Relaxed crystal structures

Sc3AsSe2 (C2/c), relaxed in r2SCAN:
{"group": "C2/c", "cell": {"a": 6.714, "b": 11.598, "c": 6.694, "beta": 109.67}, "sites": [["Sc", "4c", 0.25, 0.25, 0], ["Sc", "8f", 0.2346, 0.0783, 0.5], ["As", "4e", 0, 0.9137, 0.25], ["Se", "4e", 0, 0.2528, 0.25], ["Se", "4e", 0, 0.5828, 0.25]]}

Y3SiSe2 (Immm), relaxed in r2SCAN:
{"group": "Immm", "cell": {"a": 4.106, "b": 12.387, "c": 5.776}, "sites": [["Y", "2c", 0.5, 0.5, 0], ["Y", "4h", 0, 0.343, 0.5], ["Si", "2a", 0, 0, 0], ["Se", "4g", 0, 0.3308, 0]]}

Y3Se2S (Immm), relaxed in r2SCAN:
{"group": "Immm", "cell": {"a": 4.006, "b": 12.141, "c": 5.669}, "sites": [["Y", "2c", 0.5, 0.5, 0], ["Y", "4h", 0, 0.3485, 0.5], ["S", "2a", 0, 0, 0], ["Se", "4g", 0, 0.3284, 0]]}

Lu3SiSe2 (Immm), relaxed in r2SCAN:
{"group": "Immm", "cell": {"a": 4.015, "b": 12.109, "c": 5.632}, "sites": [["Lu", "2c", 0.5, 0.5, 0], ["Lu", "4h", 0, 0.3451, 0.5], ["Si", "2a", 0, 0, 0], ["Se", "4g", 0, 0.3298, 0]]}

Lu3SiSe2 (P-3m1), relaxed in r2SCAN:
{"group": "P-3m1", "cell": {"a": 4.025, "c": 9.831}, "sites": [["Si", "1a", 0, 0, 0], ["Lu", "2d", "1/3", "2/3", 0.1505], ["Se", "2d", "1/3", "2/3", 0.6635], ["Lu", "1b", 0, 0, 0.5]]}

Lu3SnSe2 (Immm), relaxed in r2SCAN:
{"group": "Immm", "cell": {"a": 4.125, "b": 12.296, "c": 5.812}, "sites": [["Lu", "2c", 0.5, 0.5, 0], ["Lu", "4h", 0, 0.3307, 0.5], ["Sn", "2a", 0, 0, 0], ["Se", "4g", 0, 0.3335, 0]]}

Zr3BSe2 (P63/mmc), relaxed in r2SCAN:
{"group": "P6_3/mmc", "cell": {"a": 3.578, "c": 19.95}, "sites": [["B", "2a", 0, 0, 0], ["Zr", "4f", "1/3", "2/3", 0.0639], ["Se", "4f", "1/3", "2/3", 0.6602], ["Zr", "2c", "1/3", "2/3", 0.25]]}

Y3SiSe2 (I4/mmm), relaxed in PBEsol:
{"group": "I4/mmm", "cell": {"a": 4.036, "c": 17.282}, "sites": [["Si", "2a", 0, 0, 0], ["Y", "2b", 0, 0, 0.5], ["Y", "4e", 0, 0, 0.1604], ["Se", "4e", 0, 0, 0.3295]]}

Ta3AsSe2 (P-62m), relaxed in PBEsol:
{"group": "P-62m", "cell": {"a": 5.857, "c": 3.451}, "sites": [["Ta", "3f", 0.3309, 0, 0], ["As", "1b", 0, 0, 0.5], ["Se", "2d", "1/3", "2/3", 0.5]]}

Sc3AsSe2 (R-3m), relaxed in r2SCAN:
{"group": "R-3m", "cell": {"a": 3.843, "c": 29.06}, "sites": [["As", "3a", 0, 0, 0], ["Sc", "3b", 0, 0, 0.5], ["Sc", "6c", 0, 0, 0.3845], ["Se", "6c", 0, 0, 0.2226]]}

Y3RuSe2 (Immm), relaxed in r2SCAN:
{"group": "Immm", "cell": {"a": 3.956, "b": 12.762, "c": 5.727}, "sites": [["Y", "2c", 0.5, 0.5, 0], ["Y", "4h", 0, 0.3519, 0.5], ["Ru", "2a", 0, 0, 0], ["Se", "4g", 0, 0.3265, 0]]}

Sc3SiSe2 (Immm), relaxed in r2SCAN:
{"group": "Immm", "cell": {"a": 3.861, "b": 11.703, "c": 5.445}, "sites": [["Sc", "2c", 0.5, 0.5, 0], ["Sc", "4h", 0, 0.3441, 0.5], ["Si", "2a", 0, 0, 0], ["Se", "4g", 0, 0.3306, 0]]}
